Relaxed surfaces of Ga2MgSiN4 (Pmn21)

Miller indices refer to the conventional cell with roughly a = 6.4 Å, b = 5.4 Å, c = 5.1 Å. A slab's termination, or an adsorbate's site, needn't be the most stable one. Unless it was free, the lattice is the bulk crystal's, which may come from another functional.

A (210) slab (16 Ga, 8 Mg, 32 N and 8 Si atoms), relaxed in r2SCAN:
64
Lattice="5.0938 0 0 0 12.5373 0 0 0 23.8293" pbc="T T F"
N 0.605 11.973 7.154
N 0.779 8.615 7.288
Mg 2.528 2.479 7.417
N 0.533 2.634 7.469
N 0.609 5.496 7.504
Ga 2.423 5.603 7.631
Ga 2.347 11.857 7.571
Si 2.351 8.7 7.664
Ga 0.046 0.934 8.14
N 3.178 7.276 8.086
Mg 0 10.304 8.054
Ga 0.017 7.161 8.186
N 3.058 10.15 8.165
Si 0.034 4.035 8.253
N 3.354 4.144 8.315
N 3.187 0.818 8.409
N 0.597 4.071 9.944
N 0.817 0.724 10.009
Si 2.546 0.811 10.061
Ga 2.533 3.943 10.117
Ga 2.532 10.276 10.139
Mg 2.582 7.148 10.184
N 0.479 7.272 10.158
N 0.6 10.151 10.176
N 3.053 2.259 10.918
N 3.169 11.927 10.87
Mg 0.054 2.356 10.951
Ga 0.005 5.558 10.987
Si 0.001 8.738 10.999
Ga 0.022 11.829 10.982
N 3.345 8.811 11.071
N 3.152 5.456 11.18
N 0.605 8.717 12.65
Ga 2.569 2.345 12.847
N 0.799 5.363 12.758
Si 2.548 5.435 12.83
Ga 2.552 8.615 12.843
Mg 2.601 11.818 12.878
N 0.506 11.915 12.911
N 0.622 2.247 12.96
Mg 0.035 7.025 13.645
Ga 5.079 3.898 13.69
N 3.147 4.023 13.653
N 3.026 6.902 13.671
Ga 5.08 10.23 13.712
Si 5.093 0.825 13.769
N 3.364 0.912 13.82
N 3.144 10.102 13.886
N 0.64 0.818 15.421
N 0.807 10.029 15.514
Ga 2.564 7.012 15.643
Si 2.58 10.138 15.576
Ga 2.593 0.702 15.689
N 0.511 4.023 15.665
N 0.631 6.898 15.744
Mg 2.547 3.869 15.776
Si 4.897 5.474 16.165
Ga 4.97 8.571 16.199
Ga 4.893 2.316 16.258
N 3.156 8.677 16.325
N 3.08 11.539 16.36
Mg 5.075 11.694 16.412
N 3.325 5.558 16.542
N 3.152 2.201 16.675

A (210) slab (24 Ga, 12 Mg, 48 N and 12 Si atoms), relaxed in r2SCAN with the first 32 atoms held:
96
Lattice="5.0938 0 0 0 12.5373 0 0 0 29.3354" pbc="T T F"
N 0.591 8.694 12.666
Ga 2.538 2.351 12.814
N 0.787 5.359 12.751
Si 2.532 5.441 12.8
Ga 2.538 8.609 12.831
Mg 2.577 11.796 12.851
N 0.479 11.913 12.92
N 0.591 2.247 12.967
N 3.138 4.022 13.615
N 3.026 6.893 13.662
Mg 0.03 7.01 13.732
Si 5.078 0.827 13.783
N 3.334 0.909 13.831
Ga 5.085 3.917 13.769
Ga 5.085 10.197 13.751
N 3.138 10.112 13.916
N 0.591 0.79 15.419
N 0.787 9.992 15.504
Ga 2.538 0.704 15.585
Mg 2.577 3.892 15.604
Ga 2.538 6.984 15.567
Si 2.532 10.074 15.553
N 0.479 4.008 15.673
N 0.591 6.879 15.721
N 3.138 8.655 16.368
N 3.026 11.525 16.415
Ga 5.085 2.292 16.504
Si 5.078 5.46 16.536
Ga 5.085 8.55 16.522
Mg 0.03 11.642 16.485
N 3.334 5.542 16.585
N 3.138 2.207 16.669
N 0.589 11.971 7.16
N 0.765 8.617 7.288
Mg 2.513 2.479 7.41
N 0.519 2.633 7.465
N 0.596 5.497 7.501
Ga 2.409 5.604 7.625
Ga 2.332 11.857 7.568
Si 2.337 8.7 7.661
Ga 0.032 0.935 8.143
N 3.165 7.277 8.082
Mg 5.081 10.303 8.062
Si 0.02 4.035 8.25
Ga 0.005 7.162 8.189
N 3.044 10.15 8.166
N 3.34 4.143 8.306
N 3.171 0.818 8.405
N 0.581 4.072 9.939
N 0.799 0.727 10.013
Si 2.528 0.81 10.054
Ga 2.516 3.948 10.105
Ga 2.519 10.275 10.135
Mg 2.57 7.155 10.175
N 0.466 7.273 10.156
N 0.588 10.148 10.188
N 3.037 2.258 10.91
N 3.154 11.928 10.865
Mg 0.037 2.365 10.961
Ga 5.089 5.56 10.995
Si 5.089 8.732 11.015
Ga 0.011 11.829 10.993
N 3.335 8.816 11.078
N 3.139 5.463 11.159
N 0.592 5.438 18.176
N 0.788 2.086 18.257
Si 2.542 2.169 18.321
Ga 2.542 5.341 18.34
Ga 2.557 11.61 18.343
Mg 2.584 8.536 18.375
N 0.491 8.643 18.425
N 0.608 11.511 18.471
N 3.135 0.753 19.147
Ga 5.066 0.627 19.201
N 3.013 3.628 19.179
Mg 0.023 3.746 19.161
Ga 5.063 6.953 19.231
Si 5.075 10.091 19.282
N 3.346 10.174 19.323
N 3.128 6.829 19.397
N 0.624 10.083 20.93
N 0.793 6.758 21.029
Ga 2.552 3.739 21.147
Si 2.567 6.866 21.086
N 0.498 0.751 21.169
Ga 2.579 9.966 21.193
Mg 2.534 0.598 21.273
N 0.618 3.624 21.254
Si 4.884 2.201 21.675
Ga 4.956 5.297 21.711
N 3.143 5.404 21.835
Ga 4.879 11.582 21.767
N 3.066 8.268 21.87
Mg 5.06 8.422 21.926
N 3.312 2.284 22.048
N 3.136 11.468 22.176
